Relaxed point defects in CuNa3Nb4La8O24 (P-1)

Each is one defect in a periodic cell, named by the atoms that it adds and removes. Nearby atoms may have rearranged, and its site needn't be the most stable one. Unless it was free, the lattice is the bulk crystal's, which may come from another functional.

O in place of one Na atom (Cu2La16Na5Nb8O49, charge -3), loosely relaxed in r2SCAN:
80
Lattice="7.8434 -8.205 0.0141 8.1608 0.0883 -8.0744 0.4901 8.1472 8.0919" pbc="T T T"
La 10.526 -1.877 -5.954
O 8.435 -0.659 -5.866
La 14.552 -5.876 -5.767
O 12.233 -4.991 -5.77
O 12.654 -2.281 -4.544
O 8.814 1.799 -4.466
O 10.227 -3.659 -4.383
O 6.331 0.433 -4.267
Nb 12.109 -4.185 -3.983
Na 7.987 -4.119 -3.95
Na 12.311 0.043 -4.027
Nb 8.255 -0.047 -3.907
O 14.035 -4.612 -3.616
O 7.742 -1.916 -3.466
O 10.147 -0.485 -3.527
O 11.603 -5.988 -3.287
O 12.005 -3.441 -2.117
La 14.131 -2.376 -2
La 5.864 -2.182 -2.006
O 7.989 0.582 -2.024
La 5.956 1.817 -1.968
La 10.204 1.755 -1.979
La 9.741 -6.496 -1.867
La 9.921 -2.339 -1.933
O 8.801 -4.411 -1.833
O 13.02 -0.272 -1.832
O 4.593 -0.18 -1.786
O 9.217 3.846 -1.831
O 6.318 -4.367 -1.225
O 2.137 -0.498 -0.514
O 10.467 -0.489 -0.459
O 6.6 3.632 -0.535
O 8.14 5.998 -0.474
O 7.687 -2.109 -0.384
O 12.009 1.902 -0.416
O 3.548 1.96 -0.223
Nb 7.919 -4.045 0.024
Na 4.372 4.103 -0.002
Nb 8.498 4.121 0.003
Na 4.103 -4.134 0.094
Nb 12.42 -0.019 0.084
Cu 8.543 0.086 0.128
O 10.05 -3.554 0.237
Nb 4.068 0.065 0.166
O 12.896 -1.925 0.376
O 8.802 2.147 0.388
O 8.275 -5.994 0.53
Cu 0.64 0.25 0.548
O 5.911 0.614 0.473
O 4.406 -1.836 0.603
O 10.379 4.485 0.66
O 14.183 0.495 0.787
O 6.159 -4.048 1.125
La 10.197 -1.944 1.891
O 11.605 0.147 1.908
O 7.836 4.386 1.882
O 8.348 -3.567 2.009
O 3.296 0.327 1.974
La 10.585 2.279 1.993
La 6.764 6.493 1.997
La 6.426 -2.019 2.119
O 8.343 -0.5 2.105
La 6.627 2.268 2.062
La 2.306 2.605 2.09
O 4.544 3.531 2.145
O 8.793 1.882 3.467
O 6.311 0.55 3.707
O 2.619 4.771 3.7
O 5.231 5.974 3.713
Na 12.351 -0.047 4.063
Nb 8.209 0.051 4.091
Nb 4.455 4.174 4.052
O 6.274 3.44 4.233
O 7.669 -1.821 4.516
O 10.107 -0.426 4.493
O 3.752 2.282 4.561
O 7.996 0.701 5.932
La 2.081 5.899 5.93
La 5.952 1.856 5.972
O 4.217 4.745 5.962

O in place of one Na atom (Cu2La16Na5Nb8O49, charge -4, atomic moments summing to 0.9 μB), loosely relaxed in r2SCAN:
80
Lattice="7.8434 -8.205 0.0141 8.1608 0.0883 -8.0744 0.4901 8.1472 8.0919" pbc="T T T"
La 10.517 -1.86 -5.92
O 8.468 -0.662 -5.911
O 12.242 -4.999 -5.764
La 14.575 -5.868 -5.743
O 12.667 -2.288 -4.543
O 8.83 1.85 -4.474
O 10.228 -3.683 -4.392
O 6.295 0.496 -4.253
Nb 12.11 -4.189 -3.979
Na 12.325 0.037 -4.033
Nb 8.257 -0.044 -3.9
O 14.038 -4.598 -3.607
O 10.197 -0.571 -3.56
O 7.755 -1.962 -3.415
O 11.592 -5.986 -3.285
O 11.997 -3.438 -2.117
La 10.133 1.678 -2.056
La 14.129 -2.385 -1.994
La 9.897 -2.341 -1.952
La 5.889 -2.164 -2.006
La 5.957 1.805 -1.977
La 9.738 -6.501 -1.866
O 7.922 0.544 -1.943
O 8.794 -4.427 -1.832
O 13.032 -0.277 -1.833
O 4.585 -0.184 -1.783
O 9.236 3.829 -1.825
O 6.312 -4.374 -1.226
O 2.141 -0.497 -0.528
O 6.605 3.641 -0.537
O 8.164 5.995 -0.509
O 7.685 -2.117 -0.356
O 10.467 -0.52 -0.449
O 11.977 1.886 -0.433
O 3.546 1.961 -0.227
Nb 7.913 -4.054 0.022
Na 4.373 4.108 -0.002
Nb 8.507 4.122 0
Na 4.097 -4.131 0.092
Nb 12.421 -0.019 0.081
Cu 8.527 0.086 0.123
O 10.046 -3.563 0.24
Nb 4.061 0.064 0.17
O 12.925 -1.917 0.385
O 8.787 2.156 0.409
O 8.279 -5.993 0.515
Cu 0.667 0.276 0.547
O 5.899 0.616 0.487
O 4.402 -1.832 0.616
O 10.381 4.489 0.665
O 14.173 0.525 0.784
O 6.155 -4.046 1.123
La 10.194 -1.942 1.869
O 11.601 0.145 1.907
O 7.831 4.406 1.876
O 8.345 -3.586 2.016
O 3.299 0.341 1.976
La 10.592 2.286 1.972
La 6.803 6.548 2.042
La 6.426 -2.022 2.114
O 8.344 -0.505 2.1
La 6.631 2.283 2.051
La 2.299 2.616 2.106
O 4.548 3.542 2.144
O 8.797 1.878 3.452
O 6.31 0.555 3.693
O 2.631 4.789 3.695
O 5.245 5.979 3.728
Na 12.348 -0.037 4.063
Nb 8.203 0.056 4.087
Na 8.477 4.019 4.14
Nb 4.462 4.18 4.051
O 6.278 3.432 4.224
O 7.664 -1.817 4.511
O 10.1 -0.425 4.501
O 3.757 2.292 4.56
O 7.981 0.718 5.92
La 2.086 5.887 5.931
La 5.923 1.862 5.972
O 4.227 4.75 5.959

O in place of one La atom (Cu2La15Na6Nb8O49, charge -3), loosely relaxed in r2SCAN:
80
Lattice="7.8434 -8.205 0.0141 8.1608 0.0883 -8.0744 0.4901 8.1472 8.0919" pbc="T T T"
La 14.36 -5.981 -6.09
La 10.666 -1.907 -6.022
O 8.752 -0.759 -6.031
O 12.336 -4.799 -5.85
O 6.597 -0.133 -5.674
O 8.741 1.844 -4.655
O 12.704 -2.233 -4.587
O 10.23 -3.654 -4.498
Nb 8.022 -0.055 -4.198
Na 4.293 0.05 -4.108
Na 12.295 0.017 -4.056
Na 16.195 -4.101 -4.047
Na 8.003 -4.012 -4.038
Nb 12.091 -4.166 -3.916
O 6.335 1.05 -3.936
O 10.037 -0.448 -3.726
O 11.538 -5.937 -3.353
O 13.99 -4.393 -3.414
O 7.657 -1.811 -3.396
O 11.81 -3.298 -2.152
La 9.787 -2.038 -2.052
O 8.114 0.552 -2.093
La 5.847 -2.43 -1.967
La 14.06 -2.308 -2.03
La 10.142 1.776 -2.038
La 9.719 -6.526 -1.861
O 4.911 -0.29 -1.874
O 12.848 -0.286 -1.936
La 6.173 1.878 -1.85
O 9.018 3.881 -1.903
O 8.739 -4.331 -1.848
O 2.368 -0.486 -0.637
O 8.185 6.152 -0.551
O 6.179 -4.611 -0.546
O 10.357 -0.331 -0.486
O 6.523 3.847 -0.452
O 7.665 -2.183 -0.378
O 3.785 1.898 -0.39
O 11.947 1.941 -0.436
Nb 4.175 -0.019 -0.054
Nb 8.099 -4.119 0.027
Na 12.117 -4.07 0.019
Cu 8.273 0.031 0.026
Nb 12.338 -0.031 0.028
Na 12.611 4.073 0.034
O 14.281 0.541 0.149
Nb 8.416 4.219 0.06
O 8.784 2.216 0.269
O 8.504 -6.028 0.394
O 4.606 -1.951 0.386
O 12.512 -1.886 0.381
O 6.162 0.5 0.467
O 10.39 4.603 0.452
O 9.923 -3.639 0.651
Cu 7.779 7.428 0.855
O 7.33 -3.904 1.885
O 3.635 0.212 1.854
O 11.747 0.356 1.884
La 10.569 2.421 1.909
O 8.022 4.215 1.902
La 6.358 -1.754 2.011
La 2.401 2.243 2.047
La 10.641 -1.872 2.127
O 8.561 -0.645 2.068
La 6.63 2.278 2.065
O 4.56 3.399 2.158
O 8.806 1.84 3.404
O 6.381 0.411 3.551
O 2.414 4.466 3.638
O 4.701 5.939 3.658
Nb 8.297 0 4.022
Nb 4.37 4.096 4.021
O 6.259 3.581 4.447
O 7.721 -1.884 4.48
O 10.176 -0.48 4.472
O 3.78 2.154 4.522
O 8.027 0.705 5.83
La 5.92 1.776 6.045
O 4.136 4.604 5.977
La 2.111 5.855 6.005

O in place of one La atom (Cu2La15Na6Nb8O49, charge -5), loosely relaxed in r2SCAN:
80
Lattice="7.8434 -8.205 0.0141 8.1608 0.0883 -8.0744 0.4901 8.1472 8.0919" pbc="T T T"
La 9.925 -1.79 -6.208
La 14.486 -5.979 -6.106
O 8.216 -0.176 -5.985
O 12.31 -4.928 -5.879
O 12.906 -2.311 -4.581
O 10.243 -3.552 -4.49
O 8.832 1.979 -4.505
O 6.212 0.595 -4.388
Nb 12.123 -4.072 -4.092
Na 16.223 -4.072 -4.056
Na 12.339 -0.106 -4.069
Na 11.855 -8.098 -4.013
Nb 8.137 0.125 -3.986
O 10.017 -0.484 -3.725
O 14.022 -4.593 -3.558
O 7.61 -1.768 -3.544
O 11.618 -5.891 -3.311
O 11.869 -3.336 -2.198
O 7.912 0.79 -2.176
La 14.229 -2.463 -2.069
La 9.78 -2.256 -2.148
La 5.754 -2.347 -2.015
La 10.121 1.912 -2.048
La 9.754 -6.596 -1.898
O 8.7 -4.422 -1.898
O 13.136 -0.359 -1.887
O 4.688 -0.236 -1.874
La 5.872 1.91 -1.947
O 8.881 3.862 -1.869
O 10.507 -0.446 -0.78
O 12.138 1.855 -0.599
O 8.159 6.013 -0.562
O 7.632 -2.269 -0.506
O 2.218 -0.609 -0.454
O 6.523 3.8 -0.528
O 6.192 -4.765 -0.436
Cu 15.907 -0.239 -0.277
O 3.723 1.846 -0.292
Nb 12.251 -0.056 -0.114
Nb 8.067 -4.133 -0.027
Na 12.156 -4.078 -0.015
O 9.338 2.184 0.024
Nb 4.085 -0.143 0.057
Na 12.584 4.035 0.068
Nb 8.37 3.993 0.226
O 4.643 -2.025 0.313
O 8.544 -6.032 0.435
O 10.388 4.551 0.435
O 9.918 -3.612 0.549
O 12.672 -1.92 0.483
O 5.935 0.306 0.584
O 14.223 0.449 0.571
Cu 7.003 1.545 1.331
O 11.657 0.212 1.816
O 8.302 5.277 1.848
O 7.397 -3.852 1.864
La 6.451 -1.682 1.922
O 3.382 0.087 1.904
O 8.004 2.936 1.884
La 2.474 2.263 1.992
La 10.47 2.258 2.001
La 6.595 6.645 2.048
O 4.367 3.723 2.149
La 10.632 -2 2.199
O 8.662 -0.665 2.187
O 4.94 5.978 3.646
O 6.48 0.361 3.714
Na 8.355 3.955 3.848
O 2.454 4.496 3.809
O 9.232 1.72 3.929
Nb 8.34 -0.03 4.023
Nb 4.441 3.985 4.04
O 3.934 2.117 4.447
O 7.802 -1.951 4.511
O 10.241 -0.674 4.546
O 6.282 3.715 4.662
O 8.084 0.512 6.028
La 6.042 1.728 5.996
O 4.126 4.625 5.975
La 2.028 5.768 6.063

O in place of one La atom (Cu2La15Na6Nb8O49, charge -4, atomic moments summing to 0.9 μB), loosely relaxed in r2SCAN:
80
Lattice="7.8434 -8.205 0.0141 8.1608 0.0883 -8.0744 0.4901 8.1472 8.0919" pbc="T T T"
Na 12.13 -4.067 -8.046
La 14.361 -6.051 -6.091
O 8.893 -0.474 -6.061
La 10.627 -1.876 -6.017
O 12.354 -4.826 -5.837
O 6.589 -0.266 -5.65
O 12.68 -2.234 -4.618
O 8.794 1.884 -4.58
O 10.226 -3.669 -4.536
Nb 8.014 -0.04 -4.221
Na 4.411 0.054 -4.151
Na 16.166 -4.099 -4.051
Na 8.019 -4.036 -4.021
Na 12.304 0.004 -4.049
Nb 12.083 -4.167 -3.912
O 6.389 1.174 -3.926
O 10.057 -0.467 -3.728
O 11.504 -5.931 -3.368
O 7.668 -1.826 -3.438
O 13.964 -4.343 -3.348
O 11.764 -3.272 -2.161
O 8.136 0.487 -2.111
La 5.849 -2.424 -1.996
La 14.028 -2.309 -1.997
La 9.739 -1.995 -2.034
La 10.128 1.735 -2.043
La 9.703 -6.533 -1.876
O 4.936 -0.268 -1.887
O 12.882 -0.259 -1.93
O 8.99 3.849 -1.905
O 8.736 -4.333 -1.843
La 6.268 1.861 -1.826
O 2.372 -0.493 -0.664
O 6.167 -4.572 -0.595
O 8.189 6.123 -0.579
O 10.405 -0.328 -0.498
O 7.644 -2.174 -0.386
O 3.719 1.897 -0.378
O 11.897 1.961 -0.414
O 6.509 3.847 -0.389
Nb 4.183 -0.011 -0.07
Nb 8.08 -4.104 0.033
Na 12.077 -4.076 0.004
Nb 12.353 -0.011 0.042
Nb 8.419 4.194 0.052
Cu 8.293 0.017 0.151
O 14.25 0.644 0.154
O 8.775 2.195 0.241
O 8.475 -6.018 0.393
O 4.598 -1.948 0.36
O 12.558 -1.876 0.372
O 10.388 4.63 0.421
O 6.124 0.546 0.46
O 9.896 -3.613 0.662
Cu 7.833 7.348 0.855
O 7.281 -3.914 1.876
O 3.674 0.196 1.851
O 11.748 0.355 1.903
La 10.567 2.43 1.9
O 8.097 4.175 1.916
La 6.327 -1.75 2.003
La 2.369 2.165 2.039
La 10.663 -1.864 2.138
O 8.566 -0.706 2.095
La 6.617 2.29 2.07
O 4.52 3.396 2.149
O 8.816 1.807 3.4
O 6.379 0.403 3.522
O 2.404 4.486 3.665
O 4.714 5.927 3.676
Nb 8.287 -0.029 4.019
Nb 4.347 4.077 4.015
O 6.258 3.567 4.399
O 7.68 -1.894 4.499
O 10.162 -0.518 4.474
O 3.792 2.143 4.527
O 8.013 0.7 5.826
La 5.919 1.794 6.046
O 4.146 4.581 5.975
La 2.114 5.83 6.005

O in place of one Cu atom (CuLa16Na6Nb8O49, charge -1), loosely relaxed in r2SCAN:
80
Lattice="7.8434 -8.205 0.0141 8.1608 0.0883 -8.0744 0.4901 8.1472 8.0919" pbc="T T T"
La 10.253 -1.806 -6.233
La 14.491 -5.943 -6.01
O 12.4 -4.78 -5.886
O 8.387 -0.526 -5.801
O 10.252 -3.488 -4.507
O 12.792 -2.192 -4.485
O 8.767 1.961 -4.531
O 6.305 0.567 -4.367
Nb 12.085 -4.073 -4.074
Na 11.912 -8.097 -3.998
Na 8.041 -4.028 -4.008
Na 12.274 0.054 -4.046
Nb 8.22 0.088 -3.943
O 14.018 -4.532 -3.599
O 11.504 -5.867 -3.426
O 7.714 -1.771 -3.371
O 10.1 -0.28 -3.439
O 11.923 -3.384 -2.15
La 14.038 -2.3 -2.237
La 5.856 -2.352 -1.965
La 9.9 -2.171 -1.97
O 7.964 0.829 -2.048
La 5.895 1.964 -2.007
O 8.735 -4.345 -1.856
O 4.837 -0.23 -1.865
O 13.006 -0.233 -1.861
La 10.162 1.823 -1.882
O 8.991 4.043 -1.861
La 9.713 -6.523 -1.832
O 2.356 -0.497 -0.614
O 6.198 -4.552 -0.545
O 10.457 -0.4 -0.476
O 7.698 -2.141 -0.369
O 12.012 1.937 -0.413
O 6.57 3.521 -0.363
Cu 7.858 -0.133 -0.303
O 3.751 1.912 -0.344
O 7.49 6.118 -0.245
O 8.932 6.24 -0.142
Na 3.99 -4.129 0.038
Nb 8.084 -4.094 0.015
Nb 4.156 -0.019 0.018
Nb 12.381 0.009 0.033
Na 4.347 4.144 0.018
Nb 8.468 4.178 0.036
O 4.585 -1.933 0.395
O 8.847 2.275 0.4
O 8.499 -5.98 0.453
O 9.967 -3.579 0.528
O 12.668 -1.887 0.518
O 6.062 0.448 0.578
O 10.469 4.37 0.599
O 14.196 0.491 0.651
O 7.423 -3.839 1.894
O 3.419 0.184 1.881
O 11.703 0.277 1.927
O 7.906 4.522 1.922
La 10.504 -1.814 2.032
La 6.349 -1.734 2.001
La 2.42 2.321 2.031
La 6.699 2.282 1.974
La 10.631 2.345 1.979
O 8.499 -0.595 2.124
La 6.674 6.583 2.067
O 4.6 3.414 2.174
O 8.759 1.913 3.42
O 6.354 0.468 3.612
O 2.486 4.589 3.636
O 4.908 5.982 3.583
Na 8.097 -4.118 4.043
Nb 8.259 0.07 4.022
Nb 4.398 4.08 4.03
O 7.774 -1.849 4.511
O 10.173 -0.368 4.474
O 6.288 3.637 4.47
O 3.802 2.236 4.592
O 8.022 0.71 5.888
O 4.173 4.701 5.947
La 2.197 5.961 5.882
La 5.999 1.829 6.059

O in place of one Cu atom (CuLa16Na6Nb8O49, charge -3), loosely relaxed in r2SCAN:
80
Lattice="7.8434 -8.205 0.0141 8.1608 0.0883 -8.0744 0.4901 8.1472 8.0919" pbc="T T T"
La 10.402 -1.887 -6.175
La 14.416 -5.861 -5.995
O 12.33 -4.689 -5.926
O 8.432 -1.194 -5.259
O 8.75 1.819 -4.641
O 12.662 -2.176 -4.519
O 10.196 -3.639 -4.443
O 6.351 0.563 -4.446
Nb 12.068 -4.081 -4.051
Na 7.924 -3.769 -4.09
Na 4.141 -0.058 -3.989
Na 8.419 4.133 -3.964
Nb 8.15 0.04 -3.837
O 14.005 -4.556 -3.707
O 11.527 -5.942 -3.5
O 10.125 -0.3 -3.347
O 7.746 -1.719 -2.896
La 13.89 -2.038 -2.28
O 11.939 -3.453 -2.144
La 5.886 1.964 -2.076
O 7.98 0.843 -2.005
La 9.709 -6.365 -1.922
La 9.878 -2.156 -1.883
O 12.831 -0.013 -1.915
La 10.325 1.671 -1.942
O 9.179 3.714 -1.892
O 8.569 -4.261 -1.845
La 5.842 -2.382 -1.838
O 5.089 -0.206 -1.837
O 2.563 -0.211 -1.095
O 7.674 5.569 -0.827
O 6.128 -4.531 -0.428
O 3.804 2.007 -0.415
O 10.51 -0.479 -0.346
O 11.994 1.986 -0.309
O 6.551 3.169 -0.259
O 7.607 -2.105 -0.162
Cu 7.907 0.089 -0.123
Nb 8.423 3.831 -0.081
Nb 4.141 0.076 -0.034
Na 12.505 4.139 -0.02
Nb 8.052 -4.056 0.065
Nb 12.386 0.071 0.104
Na 4.463 4.188 0.065
O 12.924 -1.808 0.216
O 8.487 -5.943 0.411
O 4.45 -1.888 0.402
O 14.297 0.632 0.437
O 8.875 1.982 0.435
O 9.431 6.906 0.35
O 9.968 -3.535 0.472
O 10.313 4.289 0.573
O 6.008 0.406 0.694
La 7.321 6.696 1.252
O 3.313 0.248 1.783
O 7.847 4.37 1.773
O 7.445 -3.856 1.963
La 6.328 -1.716 1.996
O 11.804 0.297 1.959
La 2.402 2.419 2.016
La 10.59 2.359 2.032
La 10.483 -1.793 2.091
O 8.47 -0.553 2.114
La 6.58 2.293 2.095
O 4.571 3.362 2.209
O 4.773 5.949 3.34
O 2.41 4.479 3.474
O 8.758 1.932 3.578
O 6.326 0.425 3.68
Na 4.067 0.073 3.935
Nb 8.286 0.038 4.021
Nb 4.296 4.243 4.091
O 10.137 -0.528 4.341
O 7.686 -1.877 4.463
O 3.857 2.278 4.626
O 6.215 3.755 4.591
O 8.062 0.573 5.93
O 3.984 4.924 5.91
La 6.047 1.854 6.069
La 1.773 6.115 6.28

O in place of one Nb atom (Cu2La16Na6Nb7O49, charge -3), loosely relaxed in r2SCAN:
80
Lattice="7.8434 -8.205 0.0141 8.1608 0.0883 -8.0744 0.4901 8.1472 8.0919" pbc="T T T"
Na 12.227 -4.078 -7.885
La 10.381 -1.734 -6.068
La 14.55 -5.981 -5.979
O 8.322 -0.454 -5.936
O 12.45 -4.901 -5.84
O 10.284 -3.655 -4.604
O 12.718 -2.241 -4.614
O 8.705 1.926 -4.376
O 6.255 0.521 -4.323
Na 11.816 -8.044 -4.025
Na 8.154 -4.085 -4.031
Nb 12.148 -4.07 -4.043
Na 12.305 -0.082 -4.005
Nb 8.193 0.014 -3.975
O 10.06 -0.549 -3.652
O 7.624 -1.863 -3.624
O 14.042 -4.55 -3.549
O 11.576 -5.886 -3.366
O 11.908 -3.289 -2.185
La 5.84 -2.583 -2.149
La 14.134 -2.325 -2.01
O 7.976 0.543 -2.026
La 5.882 1.822 -2.037
La 9.721 -6.522 -1.901
La 9.825 -2.184 -1.899
O 4.643 -0.453 -1.884
La 10.117 1.79 -1.938
O 9.198 4.052 -1.911
O 8.779 -4.357 -1.841
O 13.04 -0.246 -1.819
O 6.629 3.718 -0.654
O 3.816 1.843 -0.585
O 6.244 -4.676 -0.485
O 10.511 -0.474 -0.457
O 7.634 -2.221 -0.409
O 2.163 -0.472 -0.449
O 11.962 1.931 -0.354
O 7.955 6.145 -0.301
Nb 8.485 4.237 -0.054
Nb 8.075 -4.168 0.039
Na 12.148 -4.092 -0.048
Nb 4.13 -0.029 0.016
Cu 8.043 0.11 0.022
Nb 12.472 0.056 0.019
O 8.857 2.289 0.353
O 8.569 -6.031 0.511
O 9.968 -3.494 0.486
O 4.425 -1.942 0.514
O 12.741 -1.885 0.54
O 6.004 0.433 0.493
O 10.405 4.666 0.472
O 14.275 0.383 0.739
O 4.697 3.062 1.814
O 7.469 -3.845 1.932
La 10.4 -1.671 1.903
O 3.446 0.219 1.894
O 11.667 0.329 1.915
O 7.957 4.46 1.868
La 6.367 -1.73 1.958
La 10.618 2.388 1.977
La 6.714 6.433 2.039
O 8.408 -0.474 2.093
La 6.688 2.335 2.119
La 2.683 2.424 2.336
O 3.986 4.911 3.259
O 8.944 1.818 3.599
O 6.323 0.562 3.669
O 2.546 4.844 3.679
O 4.654 6.116 3.761
Na 8.095 -4.069 4.087
Nb 8.194 0.027 4.193
O 7.556 -1.857 4.373
O 6.523 3.655 4.37
O 10.084 -0.464 4.605
O 3.507 1.933 4.554
La 5.608 2.173 5.686
O 7.899 0.64 6.016
La 2.657 5.798 6.069
O 4.369 4.448 6.153
Cu 8.325 -0.093 7.967

O in place of one Nb atom (Cu2La16Na6Nb7O49, charge -5), loosely relaxed in r2SCAN:
80
Lattice="7.8434 -8.205 0.0141 8.1608 0.0883 -8.0744 0.4901 8.1472 8.0919" pbc="T T T"
Cu 8.388 -0.212 -7.977
La 14.643 -5.905 -6.249
La 10.611 -1.731 -6
O 12.498 -4.706 -5.897
O 8.48 -0.782 -5.796
O 10.289 -3.645 -4.659
O 12.694 -2.153 -4.609
O 6.359 0.506 -4.509
O 8.853 1.845 -4.523
Na 8.042 -3.954 -4.126
Nb 12.142 -4.009 -4.022
Nb 8.269 0.027 -3.993
Na 4.065 0.07 -3.978
Na 8.434 4.044 -3.886
O 11.584 -5.872 -3.487
O 14.051 -4.408 -3.517
O 7.607 -1.794 -3.395
O 10.098 -0.444 -3.415
O 8.878 -4.38 -2.176
O 11.934 -3.319 -2.163
O 7.945 0.844 -2.112
La 5.84 1.944 -2.058
La 14.089 -2.268 -1.995
La 5.876 -2.351 -1.914
O 4.82 -0.213 -1.867
O 12.951 -0.174 -1.866
La 10.167 1.67 -1.868
La 9.554 -6.367 -1.836
O 9.204 3.869 -1.814
La 9.633 -2.403 -1.586
O 6.616 3.772 -0.6
O 5.777 -4.378 -0.504
O 2.365 -0.595 -0.543
O 3.703 1.99 -0.487
O 6.922 -5.31 -0.433
Cu 7.609 -0.137 -0.433
O 8.166 6.154 -0.438
O 7.566 -2.044 -0.341
O 10.485 -0.404 -0.345
O 11.95 1.961 -0.293
Nb 12.383 0.015 0.041
Na 4.447 4.14 0.03
Nb 8.489 4.186 0.034
Na 12.415 4.196 0.021
Nb 4.121 0.098 0.054
O 12.836 -1.888 0.402
O 6.016 0.785 0.39
O 8.647 -6.695 0.504
O 4.595 -1.814 0.497
O 8.873 2.298 0.486
O 10.237 -3.438 0.552
O 14.254 0.415 0.567
O 10.343 4.684 0.607
La 6.578 -2.262 1.816
La 2.144 2.713 1.752
O 3.45 0.401 1.868
O 7.716 4.454 1.868
La 10.506 -1.802 2.041
O 11.802 0.273 1.968
O 7.743 -4.107 2.055
La 6.688 2.247 2.06
La 10.738 2.373 2.051
La 6.669 6.596 2.068
O 8.387 -0.701 2.151
O 4.602 3.377 2.217
O 8.807 1.835 3.435
O 4.892 5.967 3.487
O 6.344 0.607 3.718
O 2.468 4.619 3.666
Na 4.149 0.043 4.01
Nb 8.204 -0.024 4.012
Nb 4.349 4.07 4.053
O 10.133 -0.461 4.417
O 7.709 -1.924 4.546
O 6.268 3.663 4.494
O 3.822 2.282 4.754
O 7.99 0.515 5.912
O 4.117 4.843 5.932
La 2.092 5.976 5.971
La 6.038 1.844 6.063

O in place of one Nb atom (Cu2La16Na6Nb7O49, charge -7), loosely relaxed in r2SCAN:
80
Lattice="7.8434 -8.205 0.0141 8.1608 0.0883 -8.0744 0.4901 8.1472 8.0919" pbc="T T T"
Na 12.169 -4.124 -7.99
La 10.541 -1.612 -6.262
La 14.579 -5.922 -6.178
O 12.419 -4.846 -5.789
O 8.488 -0.845 -5.605
O 6.314 0.35 -5.1
O 8.603 1.865 -4.684
O 10.299 -3.575 -4.489
O 12.829 -2.254 -4.429
Nb 12.17 -4.118 -3.954
Na 16.219 -4.038 -4.018
Na 4.185 0.134 -4.047
Na 8.014 -4.105 -3.896
Na 12.265 -0.045 -3.931
Nb 7.857 0.08 -3.788
O 11.509 -5.897 -3.328
O 13.997 -4.527 -3.29
O 7.715 -1.875 -3.291
O 9.949 -0.243 -3.323
O 6.071 -0.019 -2.78
O 11.864 -3.294 -2.087
O 8.037 1.195 -2.139
La 14.059 -2.36 -1.995
La 9.799 -2.165 -2.035
La 10.185 1.781 -2.018
O 3.64 -0.547 -1.886
O 12.882 -0.276 -1.858
O 9.113 3.982 -1.874
O 8.778 -4.393 -1.794
La 5.519 -1.959 -1.771
La 9.901 -6.774 -1.584
La 5.64 1.769 -1.513
O 6.211 -4.768 -0.449
O 7.552 -2.168 -0.425
O 10.4 -0.388 -0.395
O 12.021 1.952 -0.407
O 1.464 -0.532 -0.256
O 6.565 3.597 -0.269
O 7.868 5.958 -0.269
O 3.634 2.137 -0.222
Cu 16.096 -0.059 -0.14
Nb 8.073 -4.015 0.012
Nb 8.51 4.096 -0.029
Na 12.073 -3.961 0.079
Nb 12.33 0.04 0.066
Cu 8.445 0.13 0.228
O 14.307 0.5 0.28
O 4.516 -2.138 0.435
O 8.983 2.193 0.373
O 8.548 -5.915 0.528
O 9.901 -3.358 0.519
O 12.725 -1.843 0.539
O 6.42 0.525 0.45
O 10.403 4.576 0.49
La 6.115 -1.542 1.815
O 7.337 -3.744 1.889
O 11.706 0.385 1.921
La 2.549 2.103 2.005
La 6.647 2.231 2.017
O 8.033 4.266 1.964
La 6.891 6.364 1.999
La 10.53 -1.809 2.149
O 3.565 0.183 2.096
La 10.585 2.522 2.089
O 8.465 -0.761 2.17
O 4.611 3.486 2.158
O 8.752 1.811 3.365
O 6.336 0.402 3.595
O 4.948 5.945 3.562
O 2.5 4.587 3.67
Nb 4.407 4.103 4.032
Nb 8.242 -0.035 4.061
O 10.13 -0.506 4.314
O 6.282 3.49 4.366
O 3.821 2.189 4.516
O 7.764 -1.849 4.759
O 8.008 0.771 5.861
La 5.94 1.843 6.046
O 4.208 4.554 5.966
La 2.34 6.081 6.149

Na in place of one O atom (Cu2La16Na7Nb8O47, charge +1), loosely relaxed in r2SCAN:
80
Lattice="7.8434 -8.205 0.0141 8.1608 0.0883 -8.0744 0.4901 8.1472 8.0919" pbc="T T T"
Na 12.091 -4.002 -8.036
Cu 8.234 0.03 -8.041
La 14.399 -5.871 -6.042
La 10.47 -1.733 -6.01
O 8.419 -0.479 -6.027
O 12.363 -4.68 -5.872
O 8.735 1.953 -4.571
O 12.642 -2.154 -4.549
O 6.284 0.528 -4.501
O 10.219 -3.554 -4.435
Nb 8.185 0.098 -4.1
Na 11.916 -8.133 -4.026
Nb 12.131 -4 -3.989
Na 12.362 0.041 -3.967
Na 8.396 4.158 -4.007
O 10.076 -0.42 -3.707
O 14.02 -4.466 -3.57
O 7.629 -1.792 -3.572
O 11.569 -5.889 -3.467
O 7.966 0.779 -2.19
O 11.9 -3.354 -2.113
La 5.811 -2.434 -2.063
La 9.834 -2.179 -2.102
La 5.867 1.982 -2.034
La 9.781 -6.477 -1.926
La 14.14 -2.327 -1.94
O 4.833 -0.257 -1.87
La 10.167 1.814 -1.927
O 8.717 -4.362 -1.847
O 13.081 -0.255 -1.798
O 9.039 3.908 -1.821
Cu 7.33 -0.302 -0.764
O 10.486 -0.373 -0.715
O 6.179 -4.576 -0.452
O 2.273 -0.475 -0.472
O 6.542 3.649 -0.452
O 7.73 -2.157 -0.423
O 3.765 1.915 -0.419
O 11.974 1.95 -0.35
O 8.014 6.065 -0.3
Nb 8.11 -4.087 0.046
Nb 4.143 -0.031 0.001
Na 12.148 -4.067 0.058
Nb 12.305 0.011 0.058
Nb 8.447 4.146 0.064
O 8.46 -6.014 0.423
O 4.528 -1.922 0.441
O 6.09 0.466 0.53
O 8.88 2.232 0.467
O 12.667 -1.875 0.595
O 14.174 0.52 0.61
O 10.336 4.643 0.583
O 9.948 -3.656 0.673
Na 9.096 0.1 0.925
O 7.416 -3.843 1.914
O 3.576 0.278 1.899
O 11.436 0.276 1.863
La 6.618 2.234 2.034
La 2.394 2.312 2.001
O 7.801 4.36 1.954
La 6.731 6.471 2.029
La 6.287 -1.808 2.06
La 10.672 2.507 2.075
O 4.573 3.402 2.239
La 10.719 -2.023 2.32
O 6.448 0.326 3.484
O 8.804 1.781 3.525
O 4.962 5.874 3.621
O 2.477 4.412 3.767
Nb 8.259 -0.037 4.106
Na 8.479 4.055 4.087
Nb 4.386 3.922 4.162
O 10.211 -0.597 4.481
O 7.675 -1.922 4.562
O 6.288 3.531 4.592
O 3.895 2.109 4.695
O 4.13 4.706 5.99
O 8.174 0.431 6.15
La 2.089 5.934 6.08
La 6.129 1.744 6.254
